Relaxed structures from a DFT study of interstitial P in GeSi3 (P-4m2)

They can include metastable forms and reference structures, such as a clean host or a free molecule. Learned potentials proposed many of the starting structures, and made any amorphous part.

A periodic cell (Ge12PSi36, charge -1), relaxed in r2SCAN:
49
Lattice="-3.8855 -7.7711 -5.4926 3.8855 -7.7711 5.4926 -7.7711 3.8855 5.4926" pbc="T T T"
Ge -3.91 -7.763 -5.409
Si -1.981 -9.763 -2.767
Si -1.944 -5.966 -2.735
Si -5.829 -5.818 -2.704
Si -2.029 -11.685 -1.474
Si -1.967 -7.877 -1.419
Si -5.831 -7.784 -1.409
Si -1.914 -4.074 -1.44
Si -5.833 -3.89 -1.396
Ge -0.095 -11.765 -0.113
Ge -3.897 -7.78 0.01
Ge -0.008 -3.95 -0.005
Ge -7.789 -3.908 0
Ge -3.856 -3.839 -0.034
Si -0.032 -9.858 1.28
Si -0.009 -13.605 1.433
Si -3.912 -9.727 1.403
Si -7.796 -5.857 1.394
Si -0.027 -5.915 1.37
Si -3.891 -5.816 1.378
Si -7.782 -1.964 1.387
Si -0.033 -1.998 1.38
Si -3.876 -1.9 1.386
Si -1.933 -9.774 2.703
Si -5.858 -9.73 2.734
Si -5.839 -5.85 2.726
Si -1.951 -5.872 2.735
Si 1.902 -5.775 2.693
Si -5.828 -1.96 2.729
Si -1.954 -1.964 2.749
P 0.769 -8.954 3.507
Si -1.853 -7.837 4.036
Si -5.898 -11.627 4.139
Si -5.852 -7.796 4.067
Si -5.852 -3.907 4.056
Si -1.96 -3.92 4.067
Si -5.844 -0.021 4.08
Si 1.874 -7.334 4.39
Ge -3.838 -7.831 5.405
Ge -7.781 -3.975 5.46
Ge -3.911 -3.898 5.467
Ge -0.038 -3.877 5.497
Ge -3.897 -0.02 5.475
Ge -0.113 -7.578 5.712
Si -3.797 -5.881 6.791
Si -3.909 -1.962 6.875
Si -0.076 -5.683 7.067
Si -5.766 -6.419 7.826
Si -2.013 -5.787 8.333

A periodic cell (Ge24PSi72, charge -1), relaxed in r2SCAN:
97
Lattice="7.7711 0 -10.9852 3.8855 11.6566 -5.4926 7.7711 3.8855 10.9852" pbc="T T T"
Si 9.718 9.693 -13.739
Si 9.716 7.76 -12.382
Si 9.703 11.637 -12.403
Si 13.612 11.668 -12.402
Ge 7.792 3.863 -11.005
Ge 11.655 7.794 -10.973
Ge 11.677 11.628 -11.025
Si 7.775 1.933 -9.584
Si 7.76 5.803 -9.585
Si 7.759 9.685 -9.601
Si 11.651 9.723 -9.57
Si 15.555 13.593 -9.561
Si 11.588 5.981 -9.401
Si 9.698 9.561 -8.251
Si 5.835 1.925 -8.241
Si 9.716 1.938 -8.239
Si 5.832 5.816 -8.236
Si 9.636 5.822 -8.15
Si 5.831 9.698 -8.238
Si 13.597 9.7 -8.232
Si 13.612 13.59 -8.223
Si 5.832 3.877 -6.9
Si 9.703 3.864 -6.878
Si 5.826 7.762 -6.89
Si 13.61 7.782 -6.854
Si 9.743 11.449 -6.928
Si 13.61 11.642 -6.89
Si 5.835 11.651 -6.906
Si 9.663 7.719 -6.829
Ge 3.918 3.848 -5.477
Ge 7.759 3.901 -5.48
Ge 11.647 3.872 -5.478
Ge 3.895 7.734 -5.476
Ge 7.739 7.799 -5.454
Ge 11.644 7.757 -5.477
Ge 3.895 11.639 -5.497
Ge 11.653 11.608 -5.515
Ge 15.55 11.637 -5.485
Ge 7.801 11.699 -5.532
Si 3.863 1.82 -4.201
Si 7.861 1.919 -4.156
Si 3.909 5.794 -4.054
Si 7.768 5.85 -4.065
Si 11.655 5.821 -4.072
Si 3.886 9.7 -4.092
Si 11.657 9.698 -4.068
Si 15.56 9.701 -4.067
Si 7.767 9.764 -4.084
Si 11.613 13.555 -4.119
Si 15.534 13.585 -4.088
Si 5.897 1.373 -3.106
Si 1.97 1.915 -2.76
Si 5.827 9.766 -2.755
Si 13.553 13.541 -2.799
Si 1.959 5.807 -2.724
Si 9.713 5.824 -2.736
Si 13.595 5.807 -2.739
Si 5.848 5.978 -2.718
Si 9.706 9.709 -2.739
Si 13.605 9.683 -2.741
Si 9.703 13.588 -2.735
P 4.657 2.773 -2.022
Si 2.003 3.865 -1.389
Si 9.698 3.885 -1.393
Si 13.597 3.875 -1.389
Si 9.709 7.772 -1.393
Si 13.601 7.751 -1.394
Si 5.827 7.883 -1.386
Si 13.589 11.629 -1.408
Si 9.713 11.65 -1.391
Si 5.783 4.349 -1.085
Ge 15.461 15.455 -0.117
Ge 11.647 3.873 0.005
Ge 7.769 7.779 0.011
Ge 11.656 7.755 0.003
Ge 11.654 11.64 0.008
Ge 15.534 11.625 -0.009
Ge 7.77 11.651 0.011
Ge 7.795 3.896 0.06
Ge 3.795 4.073 0.236
Si 3.893 1.981 1.411
Si 11.656 5.821 1.414
Si 7.777 5.855 1.442
Si 7.778 9.714 1.424
Si 11.656 9.7 1.414
Si 11.659 13.591 1.409
Si 5.831 5.846 2.795
Si 9.715 5.829 2.761
Si 9.719 9.693 2.764
Si 9.726 13.58 2.764
Si 9.644 3.827 4.004
Si 5.817 3.879 4.103
Si 9.732 7.76 4.122
Si 9.724 11.637 4.106
Ge 7.764 3.87 5.489
Ge 7.784 7.753 5.522
Si 7.772 5.803 6.918

A periodic cell (Ge12PSi36, charge -1), relaxed in r2SCAN:
49
Lattice="-3.8855 -7.7711 -5.4926 3.8855 -7.7711 5.4926 -7.7711 3.8855 5.4926" pbc="T T T"
Si -2.003 -9.758 -2.798
Si -5.867 -5.811 -2.743
Si -1.991 -11.702 -1.497
Si -1.955 -7.878 -1.449
Si -5.845 -7.781 -1.449
Si -1.948 -4.04 -1.419
Si -5.857 -3.892 -1.413
Ge -3.895 -7.774 -0.045
Ge -7.817 -3.895 -0.035
Ge -3.893 -3.902 -0.043
Ge -0.017 -3.921 -0.011
Ge 0.086 -15.302 0.153
Si -0.054 -9.786 1.269
Si -3.885 -9.713 1.347
Si -3.871 -1.924 1.319
Si -0.046 -1.899 1.282
Si -7.819 -5.853 1.355
Si -0.016 -5.882 1.357
Si -3.919 -5.837 1.358
Si -7.789 -1.961 1.353
Si 0.045 -13.451 1.541
Si -1.927 -9.754 2.689
Si -5.841 -9.726 2.679
Si -5.868 -5.85 2.698
Si -1.959 -5.846 2.692
Si -5.829 -1.945 2.673
Si -1.943 -1.942 2.68
Si -9.668 -2.046 2.793
Si -5.854 -7.801 4.018
Si -1.904 -7.807 3.992
Si -5.856 -3.893 4.013
Si -1.948 -3.886 4.012
Si -5.875 -0.016 4.041
Si -5.903 -11.606 4.083
P 2.421 -9.384 4.259
Si 1.946 -7.275 4.419
Ge -3.849 -7.854 5.351
Ge -7.815 -7.823 5.398
Ge -7.781 -3.918 5.447
Ge -3.902 -3.908 5.396
Ge -3.916 -0.015 5.434
Ge -0.025 -3.89 5.454
Ge -0.089 -7.643 5.568
Si -3.856 -5.908 6.699
Si -3.894 -1.978 6.813
Si -0.115 -5.744 6.975
Si -5.827 -6.333 7.827
Si -5.842 -1.943 8.143
Si -2.083 -5.791 8.274

A periodic cell (Ge24PSi72, charge -1), relaxed in r2SCAN:
97
Lattice="7.7711 0 -10.9852 3.8855 11.6566 -5.4926 7.7711 3.8855 10.9852" pbc="T T T"
Ge 11.647 11.654 -16.463
Si 9.706 5.84 -13.712
Si 9.706 7.778 -12.364
Si 9.707 11.64 -12.391
Si 13.653 11.639 -12.425
Ge 11.711 11.586 -11.08
Ge 7.775 3.875 -10.968
Ge 11.658 7.77 -10.973
Si 7.786 1.941 -9.56
Si 7.767 5.819 -9.558
Si 7.763 9.685 -9.568
Si 11.65 9.71 -9.583
Si 11.608 5.905 -9.47
Si 15.491 13.62 -9.531
Si 9.751 1.925 -8.256
Si 5.835 1.935 -8.228
Si 9.679 5.789 -8.169
Si 9.708 9.545 -8.234
Si 13.587 9.72 -8.23
Si 9.724 3.847 -6.886
Si 5.828 3.888 -6.887
Si 5.819 7.768 -6.878
Si 9.693 11.469 -6.944
Si 5.817 11.646 -6.879
Si 13.57 11.656 -6.881
Si 9.69 7.685 -6.84
Si 13.585 7.802 -6.849
Ge 7.776 3.879 -5.504
Ge 11.65 3.879 -5.468
Ge 3.881 7.77 -5.472
Ge 7.758 7.762 -5.472
Ge 11.643 7.77 -5.456
Ge 7.782 11.634 -5.519
Ge 11.629 11.62 -5.495
Ge 15.519 11.663 -5.491
Ge 3.917 3.909 -5.441
Si 3.811 1.898 -4.152
Si 7.805 1.866 -4.227
Si 7.781 5.821 -4.081
Si 11.655 5.829 -4.068
Si 3.888 9.716 -4.068
Si 7.771 9.712 -4.09
Si 15.534 9.732 -4.069
Si 11.619 13.628 -4.145
Si 15.514 13.603 -4.08
Si 3.895 5.847 -4.042
Si 11.657 9.704 -4.047
Si 5.825 1.452 -3.13
Si 13.55 13.579 -2.769
Si 17.468 13.588 -2.751
Si 1.944 1.938 -2.718
Si 9.624 1.954 -2.713
Si 9.713 5.84 -2.73
Si 13.596 5.824 -2.727
Si 5.852 5.93 -2.745
Si 5.85 9.717 -2.749
Si 9.703 9.718 -2.728
Si 13.597 9.704 -2.718
Si 1.951 3.903 -1.384
Si 9.664 3.923 -1.372
Si 13.584 3.889 -1.377
Si 5.84 7.828 -1.37
Si 9.703 7.783 -1.379
Si 13.6 7.77 -1.377
Si 9.701 11.677 -1.396
Si 13.584 11.659 -1.392
P 6.318 2.285 -1.215
Si 5.84 4.375 -1.043
Ge 11.626 3.89 0.009
Ge 7.78 7.809 0.044
Ge 11.651 7.774 0.016
Ge 15.525 11.639 0.009
Ge 7.773 11.685 0.027
Ge 11.642 11.663 0.007
Ge 15.508 15.487 -0.034
Ge 3.814 4.015 0.108
Ge 7.866 4.108 0.199
Si 3.914 1.963 1.355
Si 11.656 5.839 1.428
Si 11.644 9.726 1.416
Si 7.77 9.753 1.43
Si 11.636 13.605 1.421
Si 7.837 5.989 1.595
Si 5.829 1.953 2.735
Si 5.819 5.858 2.814
Si 9.712 9.729 2.772
Si 13.586 9.711 2.754
Si 9.689 13.603 2.766
Si 13.586 13.589 2.754
Si 9.779 5.882 2.861
Si 5.819 3.885 4.11
Si 9.691 3.855 4.078
Si 9.706 11.669 4.116
Si 9.75 7.823 4.167
Ge 7.768 3.887 5.506
Ge 7.772 7.783 5.523
Si 7.773 5.835 6.924

A periodic cell (Ge24PSi72, charge +1), relaxed in r2SCAN:
97
Lattice="7.7711 0 -10.9852 3.8855 11.6566 -5.4926 7.7711 3.8855 10.9852" pbc="T T T"
Si 9.714 7.778 -12.395
Si 9.713 11.663 -12.389
Si 13.596 11.66 -12.39
Ge 7.771 0.002 -10.983
Ge 7.787 3.87 -10.976
Ge 7.798 7.759 -10.95
Ge 11.651 7.777 -10.988
Ge 11.653 11.662 -10.987
Si 7.773 1.938 -9.569
Si 7.769 5.812 -9.569
Si 11.65 5.839 -9.586
Si 7.772 9.732 -9.578
Si 11.657 9.723 -9.587
Si 15.548 13.613 -9.576
Si 9.715 1.943 -8.234
Si 5.839 5.811 -8.218
Si 9.715 5.816 -8.239
Si 5.852 9.734 -8.213
Si 9.718 9.718 -8.246
Si 13.595 9.708 -8.243
Si 5.829 3.874 -6.882
Si 9.713 3.884 -6.886
Si 5.815 7.772 -6.9
Si 9.697 7.772 -6.911
Si 13.603 7.775 -6.905
Si 5.827 11.687 -6.888
Si 9.697 11.673 -6.919
Si 13.613 11.666 -6.924
Ge 11.657 11.691 -5.56
Ge 3.888 0.007 -5.495
Ge 7.771 3.882 -5.492
Ge 11.659 3.878 -5.5
Ge 11.648 7.718 -5.522
Ge 7.761 7.76 -5.511
Ge 7.771 11.687 -5.502
Ge 15.541 11.688 -5.513
Si 11.66 9.735 -4.201
Si 7.775 1.948 -4.088
Si 3.885 1.954 -4.093
Si 3.898 5.833 -4.094
Si 7.77 5.83 -4.095
Si 11.654 5.811 -4.079
Si 3.874 9.72 -4.091
Si 7.7 9.727 -4.14
Si 15.612 9.733 -4.143
Si 11.654 13.594 -4.09
Si 15.551 13.626 -4.1
Si 9.719 1.949 -2.755
Si 5.825 1.955 -2.76
Si 5.834 5.828 -2.752
Si 9.708 5.799 -2.756
Si 13.602 5.808 -2.753
Si 9.612 9.625 -2.775
Si 13.704 9.634 -2.776
Si 13.61 13.646 -2.766
Si 1.965 5.831 -2.747
Si 5.804 9.712 -2.741
Si 17.479 13.605 -2.748
P 11.642 10.641 -2.026
Si 1.943 3.894 -1.408
Si 5.831 3.891 -1.406
Si 9.712 3.88 -1.4
Si 13.592 3.895 -1.385
Si 9.685 7.725 -1.401
Si 13.626 7.734 -1.396
Si 5.819 7.77 -1.405
Si 9.66 11.732 -1.42
Si 13.643 11.724 -1.418
Ge 3.885 3.903 -0.017
Ge 7.767 3.876 -0.003
Ge 11.649 3.905 -0.004
Ge 7.75 7.754 0.006
Ge 11.654 7.796 -0.025
Ge 7.74 11.637 0.041
Ge 11.66 11.715 0.205
Si 3.87 1.974 1.394
Si 7.773 5.821 1.405
Si 11.658 5.855 1.395
Si 7.772 9.689 1.418
Si 11.652 9.686 1.468
Si 11.663 13.733 1.476
Si 5.809 1.995 2.722
Si 5.828 5.835 2.731
Si 9.716 5.839 2.734
Si 13.595 5.829 2.742
Si 9.698 9.703 2.772
Si 9.7 13.613 2.767
Si 5.823 3.914 4.088
Si 9.72 3.916 4.088
Si 9.712 7.763 4.094
Si 9.718 11.666 4.088
Ge 7.772 3.932 5.471
Ge 7.77 7.768 5.476
Ge 11.653 7.773 5.489
Ge 11.653 11.659 5.493
Si 7.77 5.856 6.899
Si 9.714 5.84 8.229

A periodic cell (Ge24PSi72, charge +1), relaxed in r2SCAN:
97
Lattice="7.7711 0 -10.9852 3.8855 11.6566 -5.4926 7.7711 3.8855 10.9852" pbc="T T T"
Si 9.715 5.833 -13.723
Si 9.71 9.72 -13.721
Si 9.701 7.777 -12.378
Si 9.709 11.665 -12.381
Si 13.585 11.664 -12.388
Ge 7.766 7.776 -10.97
Ge 11.65 11.667 -10.981
Ge 11.626 7.773 -10.947
Ge 7.796 11.653 -10.941
Si 7.768 1.955 -9.579
Si 7.756 5.833 -9.574
Si 11.619 5.817 -9.571
Si 7.772 9.712 -9.554
Si 11.636 9.734 -9.572
Si 15.539 13.57 -9.559
Si 5.828 1.945 -8.238
Si 9.711 1.947 -8.24
Si 9.689 5.831 -8.224
Si 5.823 9.717 -8.229
Si 9.71 9.718 -8.22
Si 13.54 9.731 -8.2
Si 5.817 3.889 -6.893
Si 9.708 3.884 -6.888
Si 5.826 7.777 -6.89
Si 9.721 7.778 -6.883
Si 13.599 7.774 -6.879
Si 5.82 11.668 -6.896
Si 9.717 11.671 -6.886
Si 13.607 11.687 -6.885
Ge 11.637 3.846 -5.472
Ge 3.898 3.887 -5.465
Ge 7.76 3.884 -5.503
Ge 3.912 7.793 -5.459
Ge 7.771 7.776 -5.499
Ge 11.663 7.774 -5.487
Ge 7.763 11.672 -5.503
Ge 11.671 11.696 -5.506
Ge 15.544 11.666 -5.474
Si 3.891 1.953 -4.064
Si 7.77 1.957 -4.085
Si 3.879 5.841 -4.083
Si 7.773 5.833 -4.108
Si 11.686 5.813 -4.108
Si 3.872 9.749 -4.09
Si 7.774 9.73 -4.111
Si 15.547 9.723 -4.08
Si 11.708 9.758 -4.133
Si 11.662 13.63 -4.08
Si 15.538 13.61 -4.075
Si 5.83 5.809 -2.773
Si 9.737 5.802 -2.811
Si 5.82 9.752 -2.78
Si 9.764 9.783 -2.85
Si 1.94 1.949 -2.743
Si 9.711 1.947 -2.745
Si 5.837 1.951 -2.736
Si 13.602 5.843 -2.741
Si 13.608 9.716 -2.741
Si 13.601 13.589 -2.736
Si 9.861 7.815 -1.606
Si 5.695 7.785 -1.482
Si 1.934 3.892 -1.398
Si 5.815 3.9 -1.396
Si 9.734 3.908 -1.41
Si 13.596 3.909 -1.406
Si 13.588 7.782 -1.388
Si 9.742 11.66 -1.424
Si 13.603 11.654 -1.396
Ge 7.813 7.937 -0.465
Ge 3.875 3.885 0.002
Ge 7.779 3.906 -0.028
Ge 11.664 3.883 0.002
Ge 15.534 3.905 -0.008
Ge 11.634 7.78 0.014
Ge 15.537 7.777 0.004
Ge 7.783 11.647 -0.049
Ge 11.662 11.669 0.002
Si 3.882 1.948 1.406
Si 11.662 5.819 1.405
Si 11.649 9.742 1.409
Si 11.652 13.604 1.418
Si 7.739 9.794 1.527
Si 7.671 5.651 1.615
P 8.624 7.657 1.642
Si 5.829 1.946 2.736
Si 5.713 5.78 2.844
Si 9.792 5.752 2.838
Si 13.588 9.716 2.753
Si 9.765 9.806 2.825
Si 9.715 13.617 2.755
Si 5.8 3.839 4.137
Si 9.723 7.789 4.12
Si 9.73 3.817 4.168
Si 9.739 11.731 4.153
Ge 7.757 3.884 5.517
Ge 7.773 7.776 5.502
Si 7.769 5.839 6.904

A periodic cell (Ge12PSi36, charge +1), relaxed in r2SCAN:
49
Lattice="-3.8855 -7.7711 -5.4926 3.8855 -7.7711 5.4926 -7.7711 3.8855 5.4926" pbc="T T T"
Si -5.846 -5.774 -2.81
P -3.777 -8.64 -1.894
Si -5.903 -7.723 -1.503
Si -1.813 -7.638 -1.529
Si -1.924 -11.67 -1.415
Si -5.832 -3.873 -1.442
Si -1.928 -3.848 -1.443
Ge -3.88 -3.87 -0.067
Ge 0 -7.769 0.04
Ge -7.762 -3.851 -0.032
Ge -4.017 -7.763 0.279
Si -7.7 -5.795 1.338
Si -0.007 -1.955 1.335
Si -7.738 -1.897 1.339
Si -3.939 -1.939 1.324
Si 0.007 -13.604 1.381
Si -0.009 -9.728 1.393
Si 0.006 -5.801 1.386
Si -3.878 -5.705 1.442
Si -3.915 -9.784 1.492
Si -9.634 -5.905 2.677
Si -1.916 -5.796 2.738
Si -2.019 -1.998 2.674
Si -5.833 -1.933 2.718
Si -9.677 -1.835 2.663
Si -5.861 -9.723 2.791
Si -1.93 -9.696 2.754
Si -5.834 -5.799 2.765
Si -5.799 0.01 4.038
Si -5.838 -11.669 4.09
Si -5.827 -7.756 4.08
Si 1.935 -7.76 4.072
Si -1.939 -7.737 4.052
Si -5.848 -3.857 4.088
Si -1.972 -3.871 4.069
Ge -0.011 -3.847 5.446
Ge -7.748 -0.019 5.433
Ge -7.765 -7.771 5.486
Ge -3.869 -7.729 5.453
Ge -0.011 -7.745 5.465
Ge -3.903 -3.873 5.493
Ge -3.898 -0.008 5.514
Si -0.017 -5.797 6.839
Si -3.887 -5.814 6.88
Si -3.884 -1.947 6.901
Si -5.828 -5.8 8.221
Si -1.935 -5.81 8.212
Si -5.828 -1.943 8.233
Ge -3.89 -3.883 10.967

A periodic cell (Ge24PSi72, charge +1), relaxed in r2SCAN:
97
Lattice="7.7711 0 -10.9852 3.8855 11.6566 -5.4926 7.7711 3.8855 10.9852" pbc="T T T"
P 11.76 10.754 -12.847
Si 13.725 11.767 -12.481
Si 9.692 7.755 -12.397
Si 9.64 11.695 -12.448
Ge 7.776 3.879 -10.989
Ge 11.653 7.787 -11.011
Ge 7.755 11.644 -10.934
Ge 11.576 11.658 -10.684
Si 7.778 1.938 -9.586
Si 7.775 5.825 -9.585
Si 11.666 5.849 -9.592
Si 7.776 9.69 -9.561
Si 15.547 13.619 -9.574
Si 11.643 9.626 -9.463
Si 9.751 2.039 -8.289
Si 9.72 5.845 -8.257
Si 5.828 9.708 -8.24
Si 9.685 9.688 -8.181
Si 13.617 9.684 -8.198
Si 5.819 3.909 -6.9
Si 9.735 3.934 -6.896
Si 9.708 7.75 -6.872
Si 13.608 7.747 -6.869
Si 5.832 7.769 -6.909
Si 5.838 11.661 -6.908
Si 9.721 11.665 -6.889
Si 13.591 11.651 -6.897
Ge 3.888 3.881 -5.495
Ge 7.777 3.932 -5.53
Ge 11.67 3.894 -5.492
Ge 7.764 7.759 -5.502
Ge 11.658 7.768 -5.485
Ge 15.536 11.636 -5.515
Ge 7.773 11.687 -5.508
Ge 11.659 11.656 -5.489
Si 3.874 9.699 -4.153
Si 3.894 1.958 -4.077
Si 3.887 5.823 -4.091
Si 7.775 5.847 -4.083
Si 11.663 5.834 -4.082
Si 7.842 9.73 -4.136
Si 11.673 9.718 -4.087
Si 15.545 9.712 -4.094
Si 11.649 13.601 -4.087
Si 15.474 13.585 -4.13
Si 7.786 2.075 -4.03
Si 5.833 5.813 -2.759
Si 9.718 5.831 -2.751
Si 5.908 9.612 -2.803
Si 17.406 13.539 -2.804
Si 1.951 1.943 -2.746
Si 5.821 1.952 -2.726
Si 9.74 1.953 -2.721
Si 13.604 5.829 -2.747
Si 9.736 9.709 -2.745
Si 13.61 9.71 -2.75
Si 13.578 13.592 -2.742
Si 1.942 3.887 -1.409
Si 5.83 3.9 -1.395
Si 9.717 3.907 -1.39
Si 13.595 3.89 -1.406
Si 5.858 7.733 -1.392
Si 9.724 7.774 -1.405
Si 13.609 7.774 -1.404
Si 9.711 11.659 -1.409
Si 13.588 11.653 -1.402
Ge 3.886 3.91 -0.023
Ge 7.772 3.884 0.003
Ge 11.659 3.893 0
Ge 7.792 7.749 0.003
Ge 11.664 7.779 -0.014
Ge 7.793 11.637 0.05
Ge 15.529 11.647 0
Ge 11.649 11.656 0.002
Si 3.916 1.986 1.373
Si 7.779 5.821 1.416
Si 11.649 5.848 1.394
Si 7.761 9.681 1.417
Si 11.649 9.717 1.401
Si 11.661 13.605 1.401
Si 5.827 1.947 2.745
Si 5.832 5.824 2.744
Si 13.591 5.874 2.722
Si 9.71 9.693 2.744
Si 13.602 9.718 2.728
Si 9.723 13.599 2.743
Si 9.722 5.823 2.751
Si 5.838 3.888 4.091
Si 9.724 3.883 4.089
Si 9.714 7.762 4.1
Si 9.698 11.648 4.068
Ge 7.78 3.887 5.492
Ge 7.779 7.757 5.504
Ge 11.649 11.618 5.45
Si 7.78 5.824 6.907
Si 9.716 9.703 8.226
Ge 7.779 3.888 10.956

A periodic cell (Ge24PSi72, atomic moments summing to 0.4 μB), relaxed in r2SCAN:
97
Lattice="7.7711 0 -10.9852 3.8855 11.6566 -5.4926 7.7711 3.8855 10.9852" pbc="T T T"
Si 9.7 7.781 -12.378
Si 9.717 11.663 -12.389
Si 13.613 11.652 -12.405
Ge 7.771 3.885 -10.983
Ge 11.646 7.769 -10.982
Ge 11.669 11.653 -10.995
Si 7.771 1.951 -9.569
Si 7.766 5.833 -9.59
Si 11.667 5.829 -9.581
Si 7.777 9.722 -9.578
Si 11.665 9.719 -9.583
Si 15.529 13.646 -9.524
Si 9.714 5.816 -8.257
Si 5.828 1.952 -8.233
Si 9.71 1.951 -8.228
Si 9.721 9.708 -8.245
Si 13.608 9.712 -8.246
Si 5.9 9.774 -8.151
Si 5.835 3.884 -6.876
Si 9.719 3.893 -6.886
Si 5.794 7.752 -6.933
Si 9.714 7.754 -6.919
Si 13.648 7.772 -6.934
Si 9.73 11.654 -6.896
Si 13.621 11.665 -6.924
Si 5.876 11.709 -6.832
Ge 7.728 7.691 -5.574
Ge 11.702 7.701 -5.579
Ge 3.894 0.005 -5.489
Ge 3.89 3.889 -5.48
Ge 7.779 3.871 -5.485
Ge 11.661 3.884 -5.486
Ge 3.885 7.774 -5.488
Ge 11.687 11.65 -5.527
Ge 7.817 11.671 -5.452
Ge 15.533 11.666 -5.482
Si 7.665 9.626 -4.209
Si 11.71 9.626 -4.191
Si 3.893 1.949 -4.08
Si 7.778 1.937 -4.085
Si 3.882 5.839 -4.081
Si 7.767 5.817 -4.089
Si 11.667 5.83 -4.093
Si 3.875 9.722 -4.082
Si 15.53 9.732 -4.07
Si 11.665 13.621 -4.113
Si 15.525 13.613 -4.075
Si 9.632 9.341 -3.052
Si 9.723 5.799 -2.766
P 10.383 11.377 -2.786
Si 5.835 1.939 -2.742
Si 1.955 1.956 -2.733
Si 9.708 1.968 -2.731
Si 5.826 5.822 -2.743
Si 13.602 5.825 -2.741
Si 5.819 9.691 -2.749
Si 13.574 9.702 -2.739
Si 17.48 9.727 -2.742
Si 13.578 13.608 -2.739
Si 17.474 13.599 -2.744
Si 1.943 3.901 -1.398
Si 5.839 3.886 -1.397
Si 9.73 3.895 -1.406
Si 13.602 3.906 -1.369
Si 9.701 7.716 -1.389
Si 5.817 7.764 -1.395
Si 13.601 7.768 -1.4
Si 13.544 11.665 -1.394
Si 9.78 12.132 -0.861
Ge 0.015 0.009 0.015
Ge 3.889 3.888 -0.002
Ge 7.796 3.904 -0.017
Ge 11.654 3.905 0.018
Ge 7.758 7.769 0.003
Ge 11.654 7.795 -0.009
Ge 15.513 11.66 -0.01
Ge 7.694 11.673 0.099
Ge 11.802 11.763 0.259
Si 3.881 1.965 1.431
Si 7.789 5.83 1.399
Si 11.653 5.858 1.412
Si 7.78 9.693 1.424
Si 11.647 9.704 1.445
Si 11.735 13.723 1.559
Si 5.83 2.044 2.731
Si 5.856 5.846 2.72
Si 13.598 9.684 2.739
Si 9.716 5.837 2.757
Si 9.708 9.715 2.775
Si 9.721 13.621 2.787
Si 5.842 3.949 4.12
Si 9.717 3.894 4.1
Si 9.716 7.775 4.112
Si 9.708 11.668 4.111
Ge 7.788 3.907 5.519
Ge 7.776 7.785 5.51
Si 7.78 5.85 6.916

A periodic cell (Ge12PSi36, atomic moments summing to 0.5 μB), relaxed in r2SCAN:
49
Lattice="-3.8855 -7.7711 -5.4926 3.8855 -7.7711 5.4926 -7.7711 3.8855 5.4926" pbc="T T T"
P -3.118 -7.921 -4.177
Si -3.883 -5.836 -3.841
Si -5.907 -5.83 -2.684
Si -1.903 -9.842 -2.621
Si -1.935 -7.76 -1.481
Si -1.909 -11.784 -1.358
Si -5.864 -7.788 -1.388
Si -5.879 -3.872 -1.383
Si -1.948 -3.796 -1.351
Ge -3.86 -7.731 -0.082
Ge -0.041 -7.788 -0.017
Ge -7.851 -3.877 0.012
Ge -3.922 -3.876 0.008
Ge -0.006 -3.811 0
Si -0.021 -9.769 1.341
Si -3.819 -9.673 1.272
Si -0.046 -5.8 1.32
Si -7.829 -5.846 1.398
Si -3.911 -5.834 1.381
Si -7.805 -1.908 1.381
Si -3.929 -1.943 1.402
Si -0.055 -2.15 1.694
Si -5.748 -9.637 2.562
Si -1.943 -9.736 2.708
Si -5.866 -5.835 2.727
Si -1.957 -5.833 2.715
Si -5.875 -1.927 2.742
Si -2.058 -1.995 2.837
Si -9.643 -1.829 2.84
Si -5.663 -11.596 3.8
Si 1.82 -7.786 3.921
Si -5.829 -7.8 4.034
Si -1.928 -7.787 4.037
Si -5.866 -3.89 4.066
Si -1.994 -3.942 4.12
Si -5.85 0.028 4.07
Ge -7.74 -11.084 4.756
Ge -3.881 -7.783 5.434
Ge -7.741 -7.926 5.502
Ge 0.005 -7.788 5.471
Ge -3.938 -3.919 5.495
Ge -0.003 -3.907 5.468
Ge -3.923 -0.001 5.488
Si -3.914 -5.866 6.856
Si 0.005 -5.848 6.852
Si -3.904 -1.954 6.851
Si -5.857 -5.874 8.178
Si -1.945 -5.862 8.153
Si -5.886 -1.939 8.153
